Relaxed surfaces of RuGaV6 (P4/mmm)

Miller indices refer to the conventional cell with roughly a = 4.2 Å, c = 6.0 Å. A slab's termination, or an adsorbate's site, needn't be the most stable one. Unless it was free, the lattice is the bulk crystal's, which may come from another functional.

A (001) slab (2 Ga, 2 Ru and 12 V atoms), relaxed in RPBE with the first 8 atoms held:
16
Lattice="4.2853 0 0 0 4.2853 0 0 0 25.0827" pbc="T T F"
V 2.143 0 6.124
V 0 2.143 6.124
Ru 0 0 7.434
V 2.143 2.143 7.45
V 2.143 0 8.946
V 0 2.143 8.946
V 0 0 10.509
Ga 2.143 2.143 10.509
V 2.143 0 12.089
V 0 2.143 12.089
Ru 0 0 13.526
V 2.143 2.143 13.498
V 2.143 0 15.034
V 0 2.143 15.034
V 0 0 16.463
Ga 2.143 2.143 16.542

A (001) slab (2 Ga, 2 Ru and 12 V atoms), relaxed in RPBE with the first 8 atoms held:
16
Lattice="4.2853 0 0 0 4.2853 0 0 0 25.0827" pbc="T T F"
Ga 2.143 2.143 6.037
V 0 0 6.109
V 2.143 0 7.545
V 0 2.143 7.545
Ru 0 0 9.052
V 2.143 2.143 9.052
V 2.143 0 10.509
V 0 2.143 10.509
V 0 0 12.096
Ga 2.143 2.143 12.066
V 2.143 0 13.63
V 0 2.143 13.63
Ru 0 0 15.147
V 2.143 2.143 15.131
V 2.143 0 16.455
V 0 2.143 16.455

A (001) slab with H added as an adsorbate (4 Ga, 1 H, 4 Ru and 24 V atoms), relaxed in RPBE with the first 16 atoms held:
33
Lattice="4.2853 4.2853 0 -4.2853 4.2853 0 0 0 25.0827" pbc="T T F"
Ga -2.143 2.143 6.037
Ga 2.143 2.143 6.037
V 0 0 6.109
V 0 4.285 6.109
V 0 2.143 7.545
V -2.143 4.285 7.545
V 2.143 4.285 7.545
V 0 6.428 7.545
Ru 0 0 9.052
V -2.143 2.143 9.052
V 2.143 2.143 9.052
Ru 0 4.285 9.052
V 0 2.143 10.509
V -2.143 4.285 10.509
V 2.143 4.285 10.509
V 0 6.428 10.509
Ga 2.141 2.141 12.07
Ga -2.135 2.151 12.063
V -0.008 4.278 12.099
V 4.284 4.284 12.094
V -0.001 2.139 13.645
V -2.146 4.285 13.645
V 2.127 4.293 13.621
V 0.008 6.413 13.621
Ru 0.013 0.013 15.118
V -2.14 2.145 15.138
V 2.153 2.153 15.103
Ru 0.015 4.3 15.154
V 2.125 4.441 16.444
V 0.156 6.41 16.444
V 0.213 2.065 16.55
V -2.22 4.499 16.55
H 1.139 1.139 17.831

A (001) slab with H added as an adsorbate (4 Ga, 1 H, 4 Ru and 24 V atoms), relaxed in RPBE with the first 16 atoms held:
33
Lattice="4.2853 4.2853 0 -4.2853 4.2853 0 0 0 25.0827" pbc="T T F"
Ga -2.143 2.143 6.037
Ga 2.143 2.143 6.037
V 0 0 6.109
V 0 4.285 6.109
V 0 2.143 7.545
V -2.143 4.285 7.545
V 2.143 4.285 7.545
V 0 6.428 7.545
Ru 0 0 9.052
V -2.143 2.143 9.052
V 2.143 2.143 9.052
Ru 0 4.285 9.052
V 0 2.143 10.509
V -2.143 4.285 10.509
V 2.143 4.285 10.509
V 0 6.428 10.509
Ga -2.147 2.147 12.065
Ga 2.136 2.149 12.075
V -4.279 4.279 12.098
V 0.007 4.278 12.094
V -0.017 2.125 13.635
V -2.125 4.286 13.626
V 2.16 4.302 13.635
V -0.001 6.411 13.626
Ru -0.003 0.003 15.14
V -2.145 2.145 15.147
Ru -0.002 4.287 15.14
V -2.141 6.426 15.093
V -0.097 2.087 16.488
V 2.198 4.383 16.488
V -2.09 4.478 16.472
V -0.193 6.375 16.472
H -1.988 1.988 17.032

A (001) slab with H added as an adsorbate (4 Ga, 1 H, 4 Ru and 24 V atoms), relaxed in RPBE with the first 16 atoms held:
33
Lattice="4.2853 4.2853 0 -4.2853 4.2853 0 0 0 25.0827" pbc="T T F"
Ga -2.143 2.143 6.037
Ga 2.143 2.143 6.037
V 0 0 6.109
V 0 4.285 6.109
V 0 2.143 7.545
V -2.143 4.285 7.545
V 2.143 4.285 7.545
V 0 6.428 7.545
Ru 0 0 9.052
V -2.143 2.143 9.052
V 2.143 2.143 9.052
Ru 0 4.285 9.052
V 0 2.143 10.509
V -2.143 4.285 10.509
V 2.143 4.285 10.509
V 0 6.428 10.509
V 0 0.004 12.098
V 0 4.281 12.098
Ga -2.141 6.428 12.064
Ga 2.141 6.428 12.064
V 0 2.143 13.619
V -2.143 4.285 13.633
V 2.143 4.285 13.633
V 0 6.428 13.628
V -2.131 6.428 15.141
V 2.131 6.428 15.141
Ru 0 0.024 15.151
Ru 0 4.261 15.151
V 0 6.428 16.412
V -2.143 4.285 16.461
V 2.143 4.285 16.461
V 0 2.143 16.587
H 0 2.143 18.307

A (001) slab (4 Ga, 4 Ru and 24 V atoms), relaxed in RPBE with the first 16 atoms held:
32
Lattice="4.2853 4.2853 0 -4.2853 4.2853 0 0 0 25.0827" pbc="T T F"
Ga -2.143 2.143 6.037
Ga 2.143 2.143 6.037
V 0 0 6.109
V 0 4.285 6.109
V 0 2.143 7.545
V -2.143 4.285 7.545
V 2.143 4.285 7.545
V 0 6.428 7.545
Ru 0 0 9.052
V -2.143 2.143 9.052
V 2.143 2.143 9.052
Ru 0 4.285 9.052
V 0 2.143 10.509
V -2.143 4.285 10.509
V 2.143 4.285 10.509
V 0 6.428 10.509
Ga -2.141 2.145 12.066
Ga 2.144 2.144 12.066
V -0.001 4.284 12.098
V 4.284 4.284 12.098
V 0.003 2.139 13.632
V -2.146 4.289 13.632
V 2.139 4.288 13.631
V 0.002 6.424 13.631
Ru 0.003 0.003 15.15
V -2.139 2.146 15.133
V 2.146 2.146 15.133
Ru 0.004 4.289 15.151
V 0.04 2.137 16.46
V -2.148 4.325 16.46
V 2.137 4.327 16.46
V 0.041 6.422 16.46

A (001) slab with O2H added as an adsorbate (4 Ga, 1 H, 2 O, 4 Ru and 24 V atoms), relaxed in RPBE with the first 16 atoms held:
35
Lattice="4.2853 4.2853 0 -4.2853 4.2853 0 0 0 25.0827" pbc="T T F"
V 0 2.143 6.124
V -2.143 4.285 6.124
V 2.143 4.285 6.124
V 0 6.428 6.124
Ru 0 0 7.434
Ru 0 4.285 7.434
V -2.143 2.143 7.45
V 2.143 2.143 7.45
V 0 2.143 8.946
V -2.143 4.285 8.946
V 2.143 4.285 8.946
V 0 6.428 8.946
V 0 0 10.509
Ga -2.143 2.143 10.509
Ga 2.143 2.143 10.509
V 0 4.285 10.509
V 0 2.136 12.088
V -2.15 4.286 12.083
V 2.15 4.286 12.083
V 0 6.434 12.085
Ru 0 0.005 13.544
V -2.146 2.146 13.495
V 2.145 2.147 13.497
Ru 0 4.29 13.515
V -0.002 2.131 15.044
V -2.099 4.295 15.014
V 2.099 4.296 15.015
V -0.001 6.447 15.03
V -0.001 4.289 16.441
Ga 2.146 2.15 16.507
Ga -2.149 2.151 16.511
V -0.002 0.044 16.649
O -0.009 8.463 18.457
O -0.107 1.074 19.385
H -0.152 0.583 20.228

A (001) slab with O2H added as an adsorbate (4 Ga, 1 H, 2 O, 4 Ru and 24 V atoms), relaxed in RPBE with the first 16 atoms held:
35
Lattice="4.2853 4.2853 0 -4.2853 4.2853 0 0 0 25.0827" pbc="T T F"
V 0 2.143 6.124
V -2.143 4.285 6.124
V 2.143 4.285 6.124
V 0 6.428 6.124
Ru 0 0 7.434
Ru 0 4.285 7.434
V -2.143 2.143 7.45
V 2.143 2.143 7.45
V 0 2.143 8.946
V -2.143 4.285 8.946
V 2.143 4.285 8.946
V 0 6.428 8.946
V 0 0 10.509
Ga -2.143 2.143 10.509
Ga 2.143 2.143 10.509
V 0 4.285 10.509
V -0.002 2.138 12.087
V -2.147 4.284 12.087
V 2.142 4.287 12.091
V 0.003 6.427 12.092
Ru 0.006 0.007 13.536
V -2.142 2.145 13.496
Ru 0.012 4.297 13.524
V -2.131 6.438 13.483
V 0.037 2.154 15.012
V -2.122 4.322 15.012
V 2.144 4.286 15.042
V 0.001 6.445 15.045
V 0.099 0.104 16.54
Ga -2.112 2.171 16.498
V 0.011 4.289 16.465
Ga -2.12 6.449 16.669
O 0.614 0.624 18.525
O -2.573 5.974 18.575
H -3.251 4.218 19.07
